Relaxed point defects in ScSnPd (F-43m)

Each is one defect in a periodic cell, named by the atoms that it adds and removes. Nearby atoms may have rearranged, and its site needn't be the most stable one. Unless it was free, the lattice is the bulk crystal's, which may come from another functional.

One Sn vacancy (Pd16Sc16Sn15), relaxed in r2SCAN:
47
Lattice="-6.3709 6.3709 -6.3709 6.3709 6.3709 -6.3709 6.3709 -6.3709 -6.3709" pbc="T T T"
Pd 4.785 4.785 -17.503
Pd 7.957 4.761 -14.328
Pd 4.761 7.957 -14.328
Sc 3.185 3.185 -12.769
Sc 0.041 0.041 -12.701
Sn 3.227 0.011 -12.731
Sn 6.36 3.144 -12.731
Sn 0.011 3.227 -12.731
Sc 6.33 6.33 -12.701
Sn 3.144 6.36 -12.731
Pd 1.57 1.57 -11.172
Pd 7.98 1.586 -11.156
Pd 4.801 4.801 -11.172
Pd 1.586 7.98 -11.156
Sc 3.185 -0.028 -9.556
Sn 6.36 0.011 -9.598
Sc 9.556 0 -9.556
Sc -0.028 3.185 -9.556
Sc 6.398 3.185 -9.556
Sn 0.011 6.36 -9.598
Sc 3.185 6.398 -9.556
Sc 0 9.556 -9.556
Sn 0.011 0.011 -9.515
Sn 6.36 6.36 -9.515
Pd 4.785 -4.761 -7.957
Pd 7.957 -1.586 -7.98
Pd -4.761 4.785 -7.957
Pd -1.586 7.957 -7.98
Pd 4.801 1.57 -7.941
Pd 1.57 4.801 -7.941
Sc 3.185 -3.185 -6.371
Sn 3.144 0.011 -6.382
Sc 6.33 0.041 -6.412
Sn 0.011 3.144 -6.382
Sc -3.185 3.185 -6.371
Sn 6.36 3.227 -6.382
Sc 0.041 6.33 -6.412
Sn 3.227 6.36 -6.382
Sc 3.185 3.185 -6.343
Pd 4.761 -1.586 -4.785
Pd 1.586 1.586 -4.761
Pd -1.586 4.761 -4.785
Sn 3.185 -3.185 -3.185
Sc 3.185 0 -3.185
Sn -3.185 3.185 -3.185
Sc 0 3.185 -3.185
Sn 3.185 3.185 -3.185
